Relaxed point defects in BaGd2O4 (Pnma)

Each is one defect in a periodic cell, named by the atoms that it adds and removes. Nearby atoms may have rearranged, and its site needn't be the most stable one. Unless it was free, the lattice is the bulk crystal's, which may come from another functional.

One interstitial Cu atom (Ba8CuGd16O32), relaxed in r2SCAN with the lattice free:
57
Lattice="0 -7.0439 0 -10.4327 0 0.0181 10.4532 10.5659 -12.4599" pbc="T T T"
O 1.233 6.147 -12.196
O 1.257 9.669 -12.214
O 4.612 6.147 -11.565
O 4.603 9.669 -11.602
Gd 6.2 4.293 -11.319
Gd 6.2 8.001 -11.319
Gd -0.756 2.625 -11.048
Gd -0.79 6.147 -11.048
Ba 2.644 4.38 -10.557
Ba 2.644 7.914 -10.557
O 7.468 2.625 -10.408
O 7.377 6.147 -10.389
O -0.166 4.392 -9.729
O -0.166 7.902 -9.729
Cu 5.32 6.147 -9.598
O 5.021 0.873 -8.934
O 5.021 4.377 -8.934
O 2.182 2.625 -8.276
O 2.149 6.147 -8.224
Ba -2.699 0.865 -8.068
Ba -2.699 4.385 -8.068
Gd 0.75 0.868 -7.604
Gd 4.378 2.625 -7.569
Gd 0.75 4.382 -7.604
Gd 4.232 6.147 -7.296
O -0.798 -0.897 -7.151
O -0.784 2.625 -7.144
O -4.052 -0.897 -6.367
O -4.028 2.625 -6.416
O 3.918 0.905 -5.964
O 3.918 4.345 -5.964
O 0.695 0.857 -5.298
O 0.695 4.393 -5.298
Gd -0.83 -0.897 -4.876
Gd -0.809 2.625 -4.856
Gd -4.432 -2.665 -4.82
Gd -4.432 0.871 -4.82
Ba 2.528 -0.897 -4.264
Ba 2.588 2.625 -4.342
O -2.224 -2.662 -4.186
O -2.224 0.868 -4.186
O -5.108 -0.897 -3.533
O -5.091 2.625 -3.509
O 0.145 -4.419 -2.674
O 0.162 -0.897 -2.682
O -7.451 -2.666 -2.01
O -7.451 0.872 -2.01
Ba -2.553 -4.419 -1.92
Ba -2.543 -0.897 -1.939
Gd -6.019 -4.419 -1.413
Gd -6.035 -0.897 -1.43
Gd 0.783 -2.663 -1.326
Gd 0.783 0.869 -1.326
O -4.454 -2.649 -1.045
O -4.454 0.855 -1.045
O -1.311 -6.18 -0.164
O -1.311 -2.658 -0.164

One interstitial H atom (Ba8Gd16HO32), relaxed in r2SCAN with the lattice free:
57
Lattice="0 -7.0262 0 -10.4851 0 -0.0266 10.4541 10.5393 -12.3148" pbc="T T T"
O 1.219 6.147 -12.127
O 1.216 9.66 -12.128
O 4.446 6.147 -11.401
O 4.452 9.66 -11.413
Gd -0.837 2.634 -11.041
Gd 5.986 4.393 -10.984
Gd -0.843 6.147 -11.015
Gd 5.986 7.901 -10.983
Ba 2.548 4.383 -10.487
Ba 2.548 7.911 -10.487
O 7.422 2.634 -10.333
O 7.418 6.147 -10.338
O -0.235 4.388 -9.659
O -0.235 7.906 -9.659
O 5.046 0.873 -8.829
O 5.046 4.394 -8.829
Ba -2.655 0.937 -8.165
Ba -2.655 4.33 -8.165
O 2.18 6.147 -8.187
O 2.177 2.634 -8.127
Gd 4.33 6.147 -7.559
Gd 0.734 0.888 -7.538
Gd 4.427 2.634 -7.495
Gd 0.734 4.379 -7.538
O -0.779 2.634 -7.104
O -0.91 -0.879 -7.043
O -3.873 -0.879 -6.395
O -4.019 2.634 -6.372
H -2.904 -0.879 -6.291
O 4.061 0.83 -5.943
O 4.061 4.437 -5.943
O 0.741 0.884 -5.266
O 0.741 4.384 -5.266
Gd -4.449 -2.687 -4.761
Gd -4.449 0.929 -4.761
Gd -0.839 2.634 -4.816
Gd -0.725 -0.879 -4.743
Ba 2.679 -0.879 -4.312
Ba 2.601 2.634 -4.325
O -2.227 -2.611 -4.161
O -2.227 0.853 -4.161
O -5.067 -0.879 -3.514
O -5.072 2.634 -3.475
O 0.176 -4.392 -2.706
O 0.211 -0.879 -2.669
O -7.451 -2.639 -2.071
O -7.451 0.88 -2.071
Ba -2.604 -0.879 -1.857
Ba -2.586 -4.392 -1.825
Gd -6.069 -4.392 -1.366
Gd 0.825 -2.643 -1.359
Gd -6.05 -0.879 -1.384
Gd 0.825 0.884 -1.359
O -4.513 -6.147 -0.944
O -4.513 -2.638 -0.944
O -1.228 -6.148 -0.237
O -1.228 -2.637 -0.237
